Relaxed structures: F-43m CdTe(110) on Fm-3m Na2S(110)

1 cell of CdTe(110) on 1 of Na2S(110), with [1-10] along [1-10]; the film is strained by −0.8% and −0.8% in the plane and +0.9% along its normal. The learned potential PET-MAD placed the film on the substrate, for up to three pairs of terminations. DFT then relaxed up to 6 Å on each side of the interface, with the rest of the substrate held and the rest of the film rigid, and the same atoms of each slab alone.

The interface (10 Cd, 16 Na, 8 S and 10 Te atoms), relaxed in r2SCAN+rVV10:
44
Lattice="4.5791 0 0 0 6.4759 0 0 0 53.76" pbc="T T F"
Na 0.003 1.747 7.137
Na 0.004 4.723 7.143
S 2.294 3.237 7.165
S 0 0.001 9.318
Na 2.29 1.627 9.398
Na 2.289 4.849 9.395
Na 0 1.619 11.666
S 2.29 3.238 11.666
Na 0 4.857 11.666
S 0 0 13.956
Na 2.29 1.619 13.956
Na 2.29 4.857 13.956
Na 0 1.619 16.245
S 2.29 3.238 16.245
Na 0 4.857 16.245
S 0 0 18.535
Na 2.29 1.619 18.535
Na 2.29 4.857 18.535
Na 4.579 1.633 20.827
S 2.292 3.225 20.816
Na 4.578 4.823 20.77
Na 2.296 5.018 22.87
S 0.006 0.041 23.055
Na 2.292 1.695 23.324
Cd 0.012 5.446 25.422
Te 2.301 3.782 25.537
Te 0.017 0.583 27.75
Cd 2.308 2.207 27.857
Te 2.3 3.864 30.117
Cd 0.01 5.51 30.117
Te 0.011 0.626 32.446
Cd 2.3 2.272 32.446
Te 2.3 3.864 34.775
Cd 0.01 5.51 34.775
Te 0.011 0.626 37.103
Cd 2.3 2.272 37.104
Te 2.3 3.864 39.432
Cd 0.01 5.51 39.433
Te 0.011 0.626 41.761
Cd 2.3 2.272 41.762
Te 2.298 3.923 44.038
Cd 0.01 5.584 44.176
Cd 2.3 1.797 45.807
Te 0.011 0.473 46.623

The strained slab of F-43m CdTe(110) alone (10 Cd and 10 Te atoms), relaxed in r2SCAN+rVV10:
20
Lattice="4.5791 0 0 0 6.4759 0 0 0 34.56" pbc="T T F"
Te 2.3 3.711 6.596
Cd 0.011 5.035 7.412
Cd 2.299 2.346 9.043
Te 0.009 0.685 9.181
Te 2.3 3.864 11.458
Cd 0.01 5.51 11.459
Te 0.011 0.626 13.787
Cd 2.3 2.272 13.787
Te 2.3 3.864 16.116
Cd 0.01 5.51 16.116
Te 0.011 0.626 18.444
Cd 2.3 2.272 18.445
Te 2.3 3.864 20.773
Cd 0.01 5.51 20.774
Te 0.011 0.626 23.102
Cd 2.3 2.272 23.103
Te 2.298 3.923 25.379
Cd 0.01 5.584 25.517
Cd 2.3 1.797 27.148
Te 0.011 0.473 27.964
